Relaxed structures: Fm-3m DyH2(111) on P63/mmc Ru(10-11)

8 cells of DyH2(111) on 7 of Ru(10-11), with [1-21] along [1-10-1]; the film is strained by +1.7% and −2.3% in the plane and +0.2% along its normal. The learned potential PET-MAD placed the film on the substrate, for up to three pairs of terminations. DFT then relaxed up to 6 Å on each side of the interface, with the rest of the substrate held and the rest of the film rigid, and the same atoms of each slab alone.

The interface (32 Dy, 64 H and 84 Ru atoms), relaxed in r2SCAN+rVV10:
180
Lattice="-4.0487 -4.8653 0 10.7966 -9.7305 0 0 0 35.84" pbc="T T F"
Ru 4.048 -9.904 6.546
Ru 6.747 -9.904 6.546
Ru 9.446 -9.904 6.546
Ru -2.7 -5.038 6.546
Ru -0.001 -5.038 6.546
Ru 2.698 -5.038 6.546
Ru 5.397 -5.038 6.546
Ru 5.398 -12.124 6.83
Ru 8.097 -12.124 6.83
Ru -1.35 -7.259 6.83
Ru 1.35 -7.259 6.83
Ru 4.049 -7.259 6.83
Ru 6.748 -7.259 6.83
Ru 0 -2.393 6.83
Ru 6.746 -13.678 8.502
Ru 2.697 -8.813 8.502
Ru 5.396 -8.813 8.502
Ru 8.095 -8.813 8.502
Ru -1.352 -3.947 8.502
Ru 1.348 -3.947 8.502
Ru 4.047 -3.947 8.502
Ru 4.048 -11.052 8.806
Ru 6.747 -11.052 8.806
Ru 9.447 -11.052 8.806
Ru 0 -6.187 8.806
Ru 2.699 -6.187 8.806
Ru 5.398 -6.187 8.806
Ru 1.349 -1.321 8.806
Ru 5.398 -12.539 10.555
Ru 8.097 -12.539 10.555
Ru 1.349 -7.674 10.555
Ru 4.048 -7.674 10.555
Ru 6.747 -7.674 10.555
Ru -0.001 -2.808 10.555
Ru 2.699 -2.808 10.555
Ru 2.699 -9.919 10.892
Ru 5.398 -9.919 10.892
Ru 8.097 -9.919 10.892
Ru -1.35 -5.054 10.892
Ru 1.349 -5.054 10.892
Ru 4.048 -5.054 10.892
Ru 0 -0.189 10.892
Ru 4.045 -11.405 12.575
Ru 6.752 -11.412 12.562
Ru 0.007 -6.557 12.608
Ru 2.698 -6.542 12.615
Ru 5.401 -6.543 12.592
Ru -1.356 -1.697 12.595
Ru 1.358 -1.69 12.601
Ru 1.35 -8.796 12.94
Ru 4.044 -8.791 12.929
Ru 6.745 -8.795 12.91
Ru 9.452 -8.803 12.911
Ru -2.7 -3.948 12.913
Ru 0.012 -3.924 12.934
Ru 2.696 -3.93 12.952
Ru 5.402 -10.254 14.596
Ru 8.102 -10.276 14.642
Ru 2.708 -10.243 14.639
Ru -1.333 -5.421 14.642
Ru 4.045 -5.393 14.649
Ru -0.016 -0.542 14.616
Ru 1.337 -5.39 14.709
Ru 6.734 -12.525 14.905
Ru 0.005 -7.651 15.034
Ru 2.733 -7.679 15.034
Ru 5.419 -7.663 15.014
Ru 8.069 -7.682 14.957
Ru -1.329 -2.79 15.019
Ru 1.316 -2.809 15.047
Ru -2.726 -4.318 16.526
Ru 9.428 -9.149 16.627
Ru 1.347 -9.195 16.686
Ru 6.782 -9.175 16.678
Ru 2.701 -4.306 16.707
Ru 5.401 -11.428 16.792
Ru 4.123 -9.182 16.787
Ru -0.035 -4.361 16.815
Ru 4.109 -6.554 16.948
Ru 6.808 -6.52 16.943
Ru 8.019 -11.486 16.983
Ru 1.443 -6.593 17.044
Ru -1.416 -6.541 16.997
Ru -0.063 -1.607 17.007
H 2.752 -3.175 18.184
H 4.598 -9.331 18.474
H -0.474 -4.464 18.529
H 7.565 -11.764 18.668
H 1.955 -6.882 18.701
H 0.004 -0.992 18.679
Dy -2.624 -4.112 19.213
Dy 8.773 -10.086 19.336
Dy 2.572 -8.986 19.278
Dy 5.982 -7.745 19.282
Dy 5.347 -11.404 19.362
Dy 3.397 -5.334 19.368
Dy 0.79 -2.902 19.356
Dy -0.015 -6.459 19.451
H 6.2 -13.383 20.078
H 3.406 -10.852 20.115
H 6.62 -9.812 20.117
H 0.552 -8.454 20.137
H 3.893 -7.421 20.119
H -1.329 -2.441 20.121
H 8.065 -8.131 20.19
H -2.061 -6.065 20.173
H 1.364 -4.896 20.175
H 5.357 -5.726 20.36
H 5.37 -11.38 21.623
H 8.753 -10.16 21.602
H 2.643 -8.934 21.588
H 6.022 -7.753 21.589
H 3.326 -5.315 21.637
H -2.72 -4.07 21.581
H 0.666 -2.849 21.615
H -0.02 -6.492 21.68
Dy 6.047 -13.383 22.348
Dy 3.302 -10.944 22.343
Dy 3.972 -7.338 22.347
Dy -1.39 -2.452 22.329
Dy 6.68 -9.754 22.361
Dy 0.602 -8.511 22.359
Dy -2.072 -6.066 22.366
Dy 1.311 -4.857 22.372
H 7.36 -11.748 23.086
H 4.638 -9.33 23.083
H 8.017 -8.106 23.089
H 1.945 -6.886 23.099
H 5.306 -5.686 23.104
H -0.741 -4.44 23.107
H 2.623 -3.224 23.116
H -0.082 -0.799 23.096
H 6.003 -13.38 24.571
H 3.304 -10.947 24.571
H 6.678 -9.731 24.571
H 0.605 -8.515 24.571
H 3.979 -7.298 24.571
H -2.094 -6.082 24.571
H 1.28 -4.866 24.571
H -1.419 -2.433 24.571
Dy 7.332 -11.744 25.323
Dy 4.633 -9.311 25.323
Dy 8.006 -8.095 25.323
Dy 1.933 -6.878 25.323
Dy 5.307 -5.662 25.323
Dy -0.766 -4.446 25.323
Dy 2.608 -3.229 25.323
Dy -0.091 -0.797 25.323
H 5.289 -11.327 26.104
H 8.663 -10.11 26.104
H 2.59 -8.894 26.104
H 5.964 -7.678 26.104
H -0.11 -6.461 26.104
H 3.264 -5.245 26.104
H -2.809 -4.029 26.104
H 0.565 -2.812 26.104
H 7.323 -11.734 27.611
H 4.624 -9.302 27.611
H 7.998 -8.085 27.611
H 1.925 -6.869 27.611
H 5.299 -5.653 27.611
H -0.774 -4.436 27.611
H 2.599 -3.22 27.611
H -0.1 -0.787 27.611
Dy 5.275 -11.316 28.295
Dy 8.649 -10.1 28.295
Dy 2.576 -8.883 28.295
Dy 5.95 -7.667 28.295
Dy -0.123 -6.451 28.295
Dy 3.251 -5.234 28.295
Dy -2.822 -4.018 28.295
Dy 0.552 -2.802 28.295
H 5.938 -13.34 29.229
H 3.239 -10.908 29.229
H 6.613 -9.691 29.229
H 0.54 -8.475 29.229
H 3.914 -7.259 29.229
H -2.159 -6.042 29.229
H 1.215 -4.826 29.229
H -1.484 -2.393 29.229

The strained slab of Fm-3m DyH2(111) alone (32 Dy and 64 H atoms), relaxed in r2SCAN+rVV10:
96
Lattice="-4.0487 -4.8653 0 10.7966 -9.7305 0 0 0 24" pbc="T T F"
H 7.435 -11.811 6.67
H 4.736 -9.378 6.67
H 8.11 -8.162 6.67
H 2.037 -6.945 6.67
H 5.411 -5.729 6.67
H -0.662 -4.513 6.67
H 2.712 -3.296 6.67
H 0.013 -0.864 6.67
Dy 5.396 -11.396 7.62
Dy 8.77 -10.18 7.62
Dy 2.697 -8.963 7.62
Dy 6.071 -7.747 7.62
Dy -0.002 -6.531 7.62
Dy 3.372 -5.314 7.62
Dy -2.701 -4.098 7.62
Dy 0.673 -2.882 7.62
H 6.044 -13.407 8.251
H 3.345 -10.974 8.251
H 6.719 -9.758 8.251
H 0.646 -8.542 8.251
H 4.02 -7.325 8.251
H -2.053 -6.109 8.251
H 1.321 -4.893 8.251
H -1.378 -2.46 8.251
H 5.375 -11.383 9.765
H 8.748 -10.167 9.765
H 2.675 -8.95 9.765
H 6.049 -7.734 9.765
H -0.024 -6.518 9.765
H 3.35 -5.301 9.765
H -2.723 -4.085 9.765
H 0.651 -2.869 9.765
Dy 6.024 -13.395 10.515
Dy 3.325 -10.963 10.514
Dy 6.699 -9.746 10.515
Dy 0.626 -8.53 10.514
Dy 4 -7.314 10.514
Dy -2.073 -6.097 10.514
Dy 1.301 -4.881 10.515
Dy -1.398 -2.448 10.514
H 7.353 -11.757 11.286
H 4.654 -9.325 11.286
H 8.028 -8.108 11.286
H 1.955 -6.892 11.286
H 5.329 -5.676 11.286
H -0.744 -4.459 11.286
H 2.63 -3.243 11.286
H -0.07 -0.811 11.286
H 6.015 -13.389 12.745
H 3.316 -10.957 12.745
H 6.69 -9.741 12.745
H 0.617 -8.524 12.745
H 3.991 -7.308 12.745
H -2.082 -6.091 12.745
H 1.292 -4.875 12.745
H -1.408 -2.443 12.745
Dy 7.343 -11.753 13.497
Dy 4.644 -9.32 13.497
Dy 8.018 -8.104 13.497
Dy 1.945 -6.888 13.497
Dy 5.319 -5.671 13.497
Dy -0.754 -4.455 13.497
Dy 2.62 -3.239 13.497
Dy -0.079 -0.806 13.497
H 5.3 -11.336 14.278
H 8.674 -10.12 14.278
H 2.601 -8.903 14.278
H 5.975 -7.687 14.278
H -0.098 -6.471 14.278
H 3.276 -5.254 14.278
H -2.797 -4.038 14.278
H 0.577 -2.822 14.278
H 7.335 -11.744 15.786
H 4.636 -9.311 15.786
H 8.009 -8.095 15.786
H 1.936 -6.878 15.786
H 5.31 -5.662 15.786
H -0.763 -4.446 15.786
H 2.611 -3.229 15.786
H -0.088 -0.797 15.786
Dy 5.287 -11.325 16.469
Dy 8.661 -10.109 16.469
Dy 2.588 -8.893 16.469
Dy 5.962 -7.676 16.469
Dy -0.112 -6.46 16.469
Dy 3.262 -5.244 16.469
Dy -2.811 -4.027 16.469
Dy 0.563 -2.811 16.469
H 5.95 -13.35 17.404
H 3.251 -10.917 17.404
H 6.625 -9.701 17.404
H 0.551 -8.484 17.404
H 3.925 -7.268 17.404
H -2.148 -6.052 17.404
H 1.226 -4.835 17.404
H -1.473 -2.403 17.404
